Relaxed structures: P63/mmc Ta4AlC3(0001) on P63mc AlN(11-20)

10 cells of Ta4AlC3(0001) on 3 of AlN(11-20), with [1-100] along [1-100]; the film is strained by −0.5% and −4.3% in the plane and +2.4% along its normal. The learned potential PET-MAD placed the film on the substrate, for up to three pairs of terminations. DFT then relaxed up to 6 Å on each side of the interface, with the rest of the substrate held and the rest of the film rigid, and the same atoms of each slab alone.

The interface (82 Al, 30 C, 72 N and 40 Ta atoms), relaxed in r2SCAN+rVV10:
224
Lattice="0 5.3721 0 -14.9154 0 0 0 0 43.2" pbc="T T F"
N -11.808 0.896 7.027
N -6.837 0.896 7.027
N -1.865 0.896 7.027
N -14.293 4.478 7.027
N -9.321 4.478 7.027
N -4.349 4.478 7.027
Al -10.046 0.734 7.198
Al -5.074 0.734 7.198
Al -0.102 0.734 7.198
Al -12.53 4.64 7.195
Al -7.559 4.64 7.195
Al -2.587 4.64 7.195
N -14.324 1.79 8.547
Al -12.428 1.804 8.51
N -9.353 1.79 8.547
Al -7.456 1.804 8.51
N -4.381 1.79 8.547
Al -2.484 1.804 8.51
N -11.838 3.582 8.545
Al -9.943 3.568 8.509
N -6.867 3.582 8.545
Al -4.971 3.568 8.509
N -1.895 3.582 8.545
Al 0.001 3.568 8.509
N -11.853 0.905 10.103
Al -9.953 0.891 10.122
N -6.881 0.905 10.103
Al -4.981 0.891 10.122
N -1.909 0.905 10.103
Al -0.009 0.891 10.122
N -14.338 4.468 10.102
Al -12.438 4.482 10.121
N -9.366 4.468 10.102
Al -7.466 4.482 10.121
N -4.395 4.468 10.102
Al -2.494 4.482 10.121
N -14.333 1.79 11.655
Al -12.438 1.794 11.657
N -9.361 1.79 11.655
Al -7.466 1.794 11.657
N -4.39 1.79 11.655
Al -2.494 1.794 11.657
N -11.848 3.582 11.654
Al -9.952 3.579 11.657
N -6.876 3.582 11.654
Al -4.98 3.579 11.657
N -1.904 3.582 11.654
Al -0.009 3.579 11.657
N -11.849 0.895 13.204
Al -9.952 0.895 13.204
N -6.878 0.895 13.204
Al -4.98 0.895 13.204
N -1.906 0.895 13.204
Al -0.008 0.895 13.204
N -14.335 4.477 13.204
Al -12.438 4.477 13.204
N -9.364 4.477 13.204
Al -7.466 4.477 13.204
N -4.392 4.477 13.204
Al -2.494 4.477 13.204
N -14.335 1.791 14.754
Al -12.438 1.791 14.754
N -9.364 1.791 14.754
Al -7.466 1.791 14.754
N -4.392 1.791 14.754
Al -2.494 1.791 14.754
N -11.849 3.581 14.754
Al -9.952 3.581 14.754
N -6.878 3.581 14.754
Al -4.98 3.581 14.754
N -1.906 3.581 14.754
Al -0.008 3.581 14.754
N -11.849 0.895 16.305
Al -9.952 0.895 16.305
N -6.878 0.895 16.305
Al -4.98 0.895 16.305
N -1.906 0.895 16.305
Al -0.008 0.895 16.305
N -14.335 4.477 16.305
Al -12.438 4.477 16.305
N -9.364 4.477 16.305
Al -7.466 4.477 16.305
N -4.392 4.477 16.305
Al -2.494 4.477 16.305
N -14.335 1.791 17.856
Al -12.438 1.791 17.856
N -9.364 1.791 17.856
Al -7.466 1.791 17.856
N -4.392 1.791 17.856
Al -2.494 1.791 17.856
N -11.849 3.581 17.856
Al -9.952 3.581 17.856
N -6.878 3.581 17.856
Al -4.98 3.581 17.856
N -1.906 3.581 17.856
Al -0.008 3.581 17.856
N -11.843 0.879 19.383
Al -9.942 0.89 19.422
N -6.874 0.899 19.406
Al -4.977 0.905 19.422
N -1.917 0.909 19.427
Al -0.019 0.897 19.414
N -14.347 4.476 19.398
Al -12.449 4.475 19.364
N -9.348 4.476 19.403
Al -7.453 4.478 19.413
N -4.394 4.481 19.408
Al -2.498 4.479 19.445
N -11.813 3.538 20.85
Al -12.436 1.778 20.914
Al -9.928 3.566 20.936
Al -0.038 3.567 20.941
N -14.33 1.789 20.965
N -9.346 1.776 21.002
Al -7.447 1.788 20.963
N -4.408 1.804 20.99
Al -2.512 1.808 20.988
N -6.887 3.589 20.972
Al -4.979 3.604 20.968
N -1.919 3.605 21.043
Al -12.421 4.465 22.304
N -11.793 0.818 22.395
N -14.301 4.499 22.406
N -6.899 0.854 22.501
N -1.889 0.934 22.532
Al -0.022 0.882 22.532
N -9.417 4.45 22.533
N -4.348 4.525 22.488
Al -9.925 0.89 22.584
Al -4.984 0.918 22.575
Al -7.501 4.444 22.564
Al -2.456 4.513 22.692
N -12.136 3.395 23.818
Al -5.007 3.605 23.939
Al -12.394 1.538 23.978
Al -7.469 1.792 24.015
N -6.834 3.491 23.977
Al -14.118 3.564 23.974
Al -10.271 3.632 23.993
N -14.286 1.656 24.086
N -4.366 1.818 24.127
Al -2.446 1.834 24.078
N -9.446 1.776 24.302
N -2.043 3.715 24.421
Ta -13.955 0.629 26.136
Ta -5.03 0.645 26.128
Ta -10.924 0.624 26.217
Ta -3.542 3.237 26.183
Ta -0.607 3.22 26.171
Ta -12.416 3.329 26.203
Ta -6.545 3.333 26.214
Ta -8.057 0.611 26.314
Ta -2.031 0.47 26.358
Ta -9.468 3.229 26.371
C -12.473 1.502 27.43
C -3.543 1.455 27.404
C -0.532 1.462 27.401
C -13.969 4.162 27.409
C -5.019 4.181 27.436
C -9.497 1.47 27.535
C -6.505 1.501 27.456
C -2.045 4.058 27.482
C -10.981 4.189 27.476
C -7.984 4.184 27.477
Ta -13.99 2.356 28.729
Ta -4.997 2.357 28.75
Ta -12.485 5.069 28.741
Ta -3.523 5.058 28.738
Ta -0.535 5.061 28.731
Ta -2.034 2.338 28.751
Ta -10.994 2.384 28.769
Ta -7.986 2.388 28.789
Ta -9.492 5.068 28.802
Ta -6.501 5.055 28.752
C -13.967 0.609 30.106
C -10.997 0.606 30.116
C -7.992 0.607 30.123
C -5.013 0.608 30.111
C -2.034 0.583 30.12
C -12.492 3.302 30.1
C -9.494 3.291 30.128
C -6.49 3.298 30.113
C -3.524 3.28 30.106
C -0.539 3.28 30.102
Ta -12.474 1.517 31.453
Ta -9.491 1.517 31.453
Ta -6.508 1.517 31.453
Ta -3.525 1.517 31.453
Ta -0.542 1.517 31.453
Ta -13.966 4.203 31.453
Ta -10.982 4.203 31.453
Ta -7.999 4.203 31.453
Ta -5.016 4.203 31.453
Ta -2.033 4.203 31.453
C -13.966 2.429 32.766
C -10.983 2.429 32.766
C -8 2.429 32.766
C -5.017 2.429 32.766
C -2.034 2.429 32.766
C -12.475 5.115 32.766
C -9.492 5.115 32.766
C -6.509 5.115 32.766
C -3.526 5.115 32.766
C -0.542 5.115 32.766
Ta -13.968 0.661 34.011
Ta -10.985 0.661 34.011
Ta -8.002 0.661 34.011
Ta -5.018 0.661 34.011
Ta -2.035 0.661 34.011
Ta -12.476 3.347 34.011
Ta -9.493 3.347 34.011
Ta -6.51 3.347 34.011
Ta -3.527 3.347 34.011
Ta -0.544 3.347 34.011
Al -12.475 1.56 36.236
Al -9.492 1.56 36.236
Al -6.509 1.56 36.236
Al -3.526 1.56 36.236
Al -0.543 1.56 36.236
Al -13.967 4.246 36.236
Al -10.984 4.246 36.236
Al -8.001 4.246 36.236
Al -5.017 4.246 36.236
Al -2.034 4.246 36.236

The strained slab of P63/mmc Ta4AlC3(0001) alone (10 Al, 30 C and 40 Ta atoms), relaxed in r2SCAN+rVV10:
80
Lattice="0 5.3721 0 -14.9154 0 0 0 0 23.04" pbc="T T F"
Ta -13.986 0.544 6.556
Ta -11.002 0.544 6.556
Ta -8.02 0.544 6.556
Ta -5.036 0.544 6.556
Ta -2.053 0.544 6.556
Ta -12.494 3.231 6.556
Ta -9.511 3.231 6.556
Ta -6.528 3.231 6.556
Ta -3.545 3.231 6.556
Ta -0.562 3.231 6.556
C -12.494 1.451 7.736
C -9.511 1.451 7.736
C -6.528 1.451 7.736
C -3.545 1.451 7.736
C -0.562 1.451 7.736
C -13.986 4.137 7.736
C -11.002 4.137 7.736
C -8.019 4.137 7.736
C -5.036 4.137 7.736
C -2.053 4.137 7.736
Ta -13.985 2.358 9.051
Ta -11.002 2.358 9.051
Ta -8.019 2.358 9.051
Ta -5.036 2.358 9.051
Ta -2.053 2.358 9.051
Ta -12.494 5.045 9.051
Ta -9.511 5.045 9.051
Ta -6.528 5.045 9.051
Ta -3.545 5.045 9.051
Ta -0.562 5.045 9.051
C -13.985 0.582 10.411
C -11.002 0.582 10.411
C -8.019 0.582 10.411
C -5.036 0.582 10.411
C -2.053 0.582 10.411
C -12.494 3.268 10.411
C -9.511 3.268 10.411
C -6.528 3.268 10.411
C -3.545 3.268 10.411
C -0.562 3.268 10.411
Ta -12.493 1.49 11.749
Ta -9.51 1.49 11.749
Ta -6.527 1.49 11.749
Ta -3.544 1.49 11.749
Ta -0.561 1.49 11.749
Ta -13.985 4.176 11.749
Ta -11.002 4.176 11.749
Ta -8.019 4.176 11.749
Ta -5.036 4.176 11.749
Ta -2.053 4.176 11.749
C -13.986 2.402 13.063
C -11.003 2.402 13.063
C -8.02 2.402 13.063
C -5.037 2.402 13.063
C -2.053 2.402 13.063
C -12.494 5.088 13.063
C -9.511 5.088 13.063
C -6.528 5.088 13.063
C -3.545 5.088 13.063
C -0.562 5.088 13.063
Ta -13.987 0.634 14.308
Ta -11.004 0.634 14.308
Ta -8.021 0.634 14.308
Ta -5.038 0.634 14.308
Ta -2.055 0.634 14.308
Ta -12.496 3.32 14.308
Ta -9.513 3.32 14.308
Ta -6.529 3.32 14.308
Ta -3.546 3.32 14.308
Ta -0.563 3.32 14.308
Al -12.495 1.533 16.533
Al -9.511 1.533 16.533
Al -6.528 1.533 16.533
Al -3.545 1.533 16.533
Al -0.562 1.533 16.533
Al -13.986 4.219 16.533
Al -11.003 4.219 16.533
Al -8.02 4.219 16.533
Al -5.037 4.219 16.533
Al -2.054 4.219 16.533

The interface (82 Al, 30 C, 72 N and 40 Ta atoms), relaxed in r2SCAN+rVV10:
224
Lattice="0 5.3721 0 -14.9154 0 0 0 0 43.2" pbc="T T F"
N -11.808 0.896 7.068
N -6.837 0.896 7.068
N -1.865 0.896 7.068
N -14.293 4.478 7.069
N -9.321 4.478 7.069
N -4.349 4.478 7.069
Al -10.046 0.734 7.239
Al -5.074 0.734 7.239
Al -0.102 0.734 7.239
Al -12.53 4.64 7.236
Al -7.559 4.64 7.236
Al -2.587 4.64 7.236
N -14.324 1.79 8.589
Al -12.428 1.804 8.551
N -9.353 1.79 8.589
Al -7.456 1.804 8.551
N -4.381 1.79 8.589
Al -2.484 1.804 8.551
N -11.838 3.582 8.587
Al -9.943 3.568 8.55
N -6.867 3.582 8.587
Al -4.971 3.568 8.55
N -1.895 3.582 8.587
Al 0.001 3.568 8.55
N -11.853 0.905 10.144
N -6.881 0.905 10.144
N -1.909 0.905 10.144
N -14.338 4.468 10.144
N -9.366 4.468 10.144
N -4.395 4.468 10.144
Al -9.953 0.891 10.163
Al -4.981 0.891 10.163
Al -0.009 0.891 10.163
Al -12.438 4.482 10.162
Al -7.466 4.482 10.162
Al -2.494 4.482 10.162
N -14.333 1.79 11.697
Al -12.438 1.794 11.698
N -9.361 1.79 11.697
Al -7.466 1.794 11.698
N -4.39 1.79 11.697
Al -2.494 1.794 11.698
N -11.848 3.582 11.696
Al -9.952 3.579 11.698
N -6.876 3.582 11.696
Al -4.98 3.579 11.698
N -1.904 3.582 11.696
Al -0.009 3.579 11.698
N -11.849 0.895 13.245
Al -9.952 0.895 13.245
N -6.878 0.895 13.245
Al -4.98 0.895 13.245
N -1.906 0.895 13.245
Al -0.008 0.895 13.245
N -14.335 4.477 13.245
Al -12.438 4.477 13.245
N -9.364 4.477 13.245
Al -7.466 4.477 13.245
N -4.392 4.477 13.245
Al -2.494 4.477 13.245
N -14.335 1.791 14.796
Al -12.438 1.791 14.796
N -9.364 1.791 14.796
Al -7.466 1.791 14.796
N -4.392 1.791 14.796
Al -2.494 1.791 14.796
N -11.849 3.581 14.796
Al -9.952 3.581 14.796
N -6.878 3.581 14.796
Al -4.98 3.581 14.796
N -1.906 3.581 14.796
Al -0.008 3.581 14.796
N -11.849 0.895 16.346
Al -9.952 0.895 16.346
N -6.878 0.895 16.346
Al -4.98 0.895 16.346
N -1.906 0.895 16.346
Al -0.008 0.895 16.346
N -14.335 4.477 16.346
Al -12.438 4.477 16.346
N -9.364 4.477 16.346
Al -7.466 4.477 16.346
N -4.392 4.477 16.346
Al -2.494 4.477 16.346
N -14.335 1.791 17.897
Al -12.438 1.791 17.897
N -9.364 1.791 17.897
Al -7.466 1.791 17.897
N -4.392 1.791 17.897
Al -2.494 1.791 17.897
N -11.849 3.581 17.897
Al -9.952 3.581 17.897
N -6.878 3.581 17.897
Al -4.98 3.581 17.897
N -1.906 3.581 17.897
Al -0.008 3.581 17.897
N -6.875 0.894 19.441
N -1.904 0.896 19.447
N -14.339 4.479 19.444
N -9.365 4.474 19.44
Al -7.468 4.478 19.441
N -4.385 4.472 19.449
N -11.849 0.902 19.45
Al -9.951 0.893 19.457
Al -4.977 0.892 19.461
Al -0.005 0.899 19.451
Al -12.439 4.481 19.457
Al -2.489 4.474 19.459
N -14.337 1.801 21.001
Al -12.44 1.807 20.996
N -9.366 1.78 21.023
Al -7.464 1.793 20.987
N -4.385 1.779 21.028
Al -2.495 1.791 20.987
N -11.853 3.597 21.017
Al -9.962 3.57 20.981
N -6.872 3.577 20.978
Al -4.982 3.571 20.992
N -1.907 3.584 21.032
Al 0 3.591 21.001
N -6.841 0.887 22.509
N -1.892 0.873 22.528
N -14.296 4.503 22.523
N -9.354 4.47 22.501
Al -7.476 4.492 22.512
N -4.412 4.459 22.55
Al -14.913 0.901 22.558
N -11.866 0.934 22.555
Al -9.976 0.865 22.584
Al -4.955 0.879 22.615
Al -12.393 4.509 22.61
Al -2.528 4.48 22.591
Al -7.454 1.743 24.039
Al -2.425 1.852 23.985
Al -9.81 3.496 24.029
N -14.446 1.846 24.104
N -4.275 1.81 24.141
Al -12.494 1.868 24.072
N -11.686 3.603 24.108
N -7.013 3.57 24.05
Al -5.078 3.562 24.07
N -1.893 3.618 24.142
Al -0.004 3.661 24.055
N -9.34 1.669 24.159
Al -9.504 0.851 25.945
Al -7.664 3.999 25.908
Al -0.104 1.425 25.971
Al -2.024 3.936 26.046
Al -11.387 4.014 26.025
Al -4.049 1.576 26.089
Al -6.684 1.226 26.339
Al -14.103 4.244 26.331
Al -12.301 1.231 26.393
Al -4.82 4.309 26.367
Ta -2.052 0.444 28.319
Ta -12.498 3.124 28.411
Ta -9.508 3.091 28.36
Ta -6.518 3.124 28.391
Ta -3.525 3.131 28.422
Ta -0.563 3.121 28.41
Ta -10.969 0.399 28.458
Ta -8.035 0.402 28.451
Ta -13.983 0.463 28.464
Ta -5.038 0.473 28.471
C -10.985 2.205 29.631
C -8.024 2.202 29.621
C -2.046 2.193 29.628
C -3.518 4.917 29.64
C -0.582 4.906 29.631
C -13.983 2.237 29.661
C -5.031 2.248 29.662
C -9.503 4.842 29.652
C -12.489 4.9 29.66
C -6.524 4.897 29.657
Ta -12.482 1.307 30.949
Ta -9.504 1.295 30.943
Ta -6.532 1.31 30.948
Ta -3.535 1.311 30.937
Ta -0.562 1.307 30.934
Ta -13.985 3.991 30.946
Ta -10.996 3.977 30.94
Ta -8.016 3.975 30.936
Ta -5.03 3.994 30.947
Ta -2.047 3.996 30.933
C -13.981 0.394 32.291
C -10.998 0.394 32.291
C -8.015 0.394 32.291
C -5.032 0.394 32.291
C -2.049 0.394 32.291
C -12.489 3.08 32.291
C -9.506 3.08 32.291
C -6.523 3.08 32.291
C -3.54 3.08 32.291
C -0.557 3.08 32.291
Ta -13.981 2.161 33.641
Ta -10.998 2.161 33.641
Ta -8.015 2.161 33.641
Ta -5.032 2.161 33.641
Ta -2.049 2.161 33.641
Ta -12.49 4.847 33.641
Ta -9.507 4.847 33.641
Ta -6.524 4.847 33.641
Ta -3.541 4.847 33.641
Ta -0.558 4.847 33.641
C -12.49 1.26 34.948
C -9.506 1.26 34.948
C -6.523 1.26 34.948
C -3.54 1.26 34.948
C -0.557 1.26 34.948
C -13.981 3.946 34.948
C -10.998 3.946 34.948
C -8.015 3.946 34.948
C -5.032 3.946 34.948
C -2.049 3.946 34.948
Ta -13.98 0.359 36.191
Ta -10.997 0.359 36.191
Ta -8.014 0.359 36.191
Ta -5.031 0.359 36.191
Ta -2.048 0.359 36.191
Ta -12.489 3.045 36.191
Ta -9.506 3.045 36.191
Ta -6.523 3.045 36.191
Ta -3.54 3.045 36.191
Ta -0.556 3.045 36.191

The strained slab of P63/mmc Ta4AlC3(0001) alone (10 Al, 30 C and 40 Ta atoms), relaxed in r2SCAN+rVV10:
80
Lattice="0 5.3721 0 -14.9154 0 0 0 0 23.04" pbc="T T F"
Al -12.495 1.312 6.47
Al -9.514 1.312 6.47
Al -6.53 1.312 6.47
Al -3.547 1.312 6.47
Al -0.563 1.313 6.47
Al -13.988 3.997 6.47
Al -11.004 3.998 6.471
Al -8.021 3.997 6.47
Al -5.039 3.999 6.47
Al -2.055 3.997 6.47
Ta -13.986 0.402 8.76
Ta -11.003 0.402 8.76
Ta -8.02 0.402 8.76
Ta -5.037 0.403 8.76
Ta -2.054 0.402 8.76
Ta -12.495 3.088 8.76
Ta -9.512 3.088 8.76
Ta -6.529 3.088 8.76
Ta -3.546 3.088 8.76
Ta -0.563 3.089 8.76
C -13.986 2.18 9.985
C -11.003 2.18 9.985
C -8.02 2.18 9.985
C -5.037 2.18 9.985
C -2.054 2.18 9.985
C -12.495 4.866 9.985
C -9.512 4.866 9.985
C -6.529 4.866 9.985
C -3.546 4.866 9.985
C -0.562 4.866 9.985
Ta -12.495 1.269 11.285
Ta -9.511 1.269 11.285
Ta -6.528 1.268 11.285
Ta -3.545 1.269 11.285
Ta -0.562 1.269 11.285
Ta -13.986 3.954 11.285
Ta -11.003 3.954 11.285
Ta -8.02 3.955 11.285
Ta -5.037 3.955 11.285
Ta -2.054 3.955 11.285
C -13.986 0.359 12.633
C -11.003 0.359 12.633
C -8.02 0.359 12.633
C -5.037 0.359 12.633
C -2.054 0.359 12.633
C -12.495 3.045 12.633
C -9.512 3.045 12.633
C -6.529 3.045 12.633
C -3.546 3.045 12.633
C -0.562 3.045 12.633
Ta -13.987 2.127 13.983
Ta -11.004 2.127 13.983
Ta -8.021 2.127 13.983
Ta -5.038 2.127 13.983
Ta -2.055 2.127 13.983
Ta -12.495 4.813 13.983
Ta -9.512 4.813 13.983
Ta -6.529 4.813 13.983
Ta -3.546 4.813 13.983
Ta -0.563 4.813 13.983
C -12.495 1.226 15.29
C -9.512 1.226 15.29
C -6.529 1.226 15.29
C -3.546 1.226 15.29
C -0.563 1.226 15.29
C -13.987 3.912 15.29
C -11.004 3.912 15.29
C -8.02 3.912 15.29
C -5.037 3.912 15.29
C -2.054 3.912 15.29
Ta -13.986 0.325 16.533
Ta -11.003 0.325 16.533
Ta -8.02 0.325 16.533
Ta -5.037 0.325 16.533
Ta -2.054 0.325 16.533
Ta -12.494 3.011 16.533
Ta -9.511 3.011 16.533
Ta -6.528 3.011 16.533
Ta -3.545 3.011 16.533
Ta -0.562 3.011 16.533
